Relaxed structures: I-42d CuGaSe2(110) on I-42d ZnGeAs2(110)

1 cell of CuGaSe2(110) on 1 of ZnGeAs2(110), with [1-11] along [1-11]; the film is strained by +1.1% and +1.1% in the plane and −0.7% along its normal. The learned potential PET-MAD placed the film on the substrate, for up to three pairs of terminations. DFT then relaxed up to 6 Å on each side of the interface, with the rest of the substrate held and the rest of the film rigid, and the same atoms of each slab alone.

The interface (24 As, 12 Cu, 12 Ga, 12 Ge, 24 Se and 12 Zn atoms), relaxed in r2SCAN+rVV10:
96
Lattice="6.8673 0 0 -2.2105 6.5018 0 0 0 60.48" pbc="T T F"
As 1.345 3.976 7.123
As 5.852 0.654 7.356
Zn -0.749 3.065 7.896
Ge 1.511 6.154 7.919
Zn 2.263 3.311 9.345
As 2.325 0.848 9.469
As 4.605 4.05 9.494
Ge -2.172 6.493 9.453
As 5.754 0.795 11.477
Ge 5.752 3.236 11.481
As 1.192 4.051 11.457
Zn 1.238 6.501 11.491
Zn 0 0 13.475
As 2.3 0.815 13.478
Ge 2.328 3.251 13.475
As 4.626 4.062 13.473
Ge 3.434 0 15.475
As 5.731 0.811 15.477
Zn -1.105 3.251 15.475
As 1.195 4.066 15.472
Ge 0 0 17.474
As 2.297 0.811 17.471
Zn 2.328 3.251 17.474
As 4.629 4.066 17.477
Zn 3.434 0 19.473
As 5.734 0.815 19.471
Ge -1.105 3.251 19.473
As 1.192 4.062 19.476
Zn 0 0 21.473
As 2.3 0.815 21.475
Ge 2.328 3.251 21.473
As 4.626 4.062 21.47
Ge 3.434 0 23.472
As 5.731 0.811 23.475
Zn -1.105 3.251 23.472
As 1.195 4.066 23.47
Ge 0 0.005 25.471
As 2.295 0.819 25.457
Zn 2.337 3.261 25.472
As 4.637 4.072 25.476
Zn 3.43 0.012 27.449
As 5.725 0.83 27.46
Ge -1.107 3.269 27.486
As 1.196 4.076 27.476
Ge 2.404 3.224 29.411
Zn -2.167 6.471 29.396
As 2.318 0.81 29.458
As 4.7 4.037 29.54
Cu -1.008 3.214 31.396
Ga 1.265 6.482 31.398
Se 5.796 0.789 31.49
Se 1.28 4.013 31.457
Se 2.41 0.761 33.446
Cu 2.443 3.178 33.387
Se 4.726 3.988 33.392
Ga -2.083 6.423 33.428
Se 1.307 4.013 35.344
Se 5.827 0.741 35.392
Ga -0.989 3.182 35.371
Cu 1.349 6.421 35.377
Se 2.399 0.744 37.311
Ga 2.44 3.186 37.329
Se 4.74 4.013 37.348
Cu -2.086 6.428 37.327
Se 5.846 0.762 39.273
Cu -0.984 3.176 39.29
Se 1.292 3.994 39.311
Ga 1.336 6.436 39.293
Se 4.728 3.995 41.238
Se 2.411 0.762 41.274
Cu 2.453 3.177 41.254
Ga -2.099 6.437 41.256
Se 5.831 0.743 43.238
Ga -0.992 3.185 43.22
Se 1.307 4.013 43.2
Cu 1.345 6.427 43.217
Se 2.399 0.744 45.165
Ga 2.44 3.186 45.183
Se 4.74 4.013 45.201
Cu -2.086 6.428 45.181
Se 5.846 0.762 47.127
Cu -0.984 3.176 47.144
Ga 1.336 6.436 47.147
Se 1.292 3.994 47.165
Se 2.389 0.765 49.131
Cu 2.464 3.187 49.132
Se 4.744 3.991 49.083
Ga -2.122 6.428 49.112
Se 5.776 0.75 51.06
Ga -0.928 3.182 51.059
Se 1.317 4.108 51.057
Cu 3.37 0.112 51.24
Ga 2.762 2.815 52.461
Cu -1.685 6.257 52.453
Se 4.805 3.95 53.031
Se 2.452 0.71 53.359

The strained slab of I-42d CuGaSe2(110) alone (12 Cu, 12 Ga and 24 Se atoms), relaxed in r2SCAN+rVV10:
48
Lattice="6.8673 0 0 -2.2105 6.5018 0 0 0 35.84" pbc="T T F"
Se 1.333 3.968 6.8
Se 5.902 0.706 7.124
Cu -0.594 3.006 7.706
Ga 1.645 6.073 7.696
Cu 2.257 3.38 8.919
Se 2.42 0.873 9.099
Se 4.664 4.016 9.095
Ga -2.034 6.45 9.094
Ga -1.019 3.192 11.041
Se 1.278 4.03 11.03
Cu 1.357 6.454 11.021
Se 5.848 0.753 11.071
Se 2.397 0.755 12.992
Ga 2.438 3.197 13.01
Se 4.737 4.024 13.028
Cu -2.088 6.439 13.008
Se 5.843 0.773 14.954
Cu -0.986 3.187 14.971
Se 1.29 4.005 14.992
Ga 1.334 6.447 14.974
Cu 2.45 3.188 16.934
Se 4.725 4.006 16.918
Ga -2.101 6.448 16.937
Se 2.409 0.773 16.955
Se 5.828 0.754 18.919
Ga -0.995 3.196 18.901
Se 1.305 4.024 18.881
Cu 1.342 6.438 18.897
Se 2.397 0.755 20.845
Ga 2.438 3.197 20.863
Se 4.737 4.024 20.882
Cu -2.088 6.439 20.861
Se 5.843 0.773 22.808
Cu -0.986 3.187 22.824
Se 1.29 4.005 22.846
Ga 1.334 6.447 22.827
Se 2.386 0.776 24.811
Cu 2.461 3.198 24.812
Se 4.742 4.003 24.764
Ga -2.124 6.439 24.793
Se 5.773 0.761 26.741
Ga -0.931 3.193 26.74
Se 1.315 4.119 26.737
Cu 3.367 0.124 26.92
Ga 2.759 2.826 28.142
Cu -1.688 6.268 28.133
Se 4.802 3.961 28.711
Se 2.449 0.721 29.04
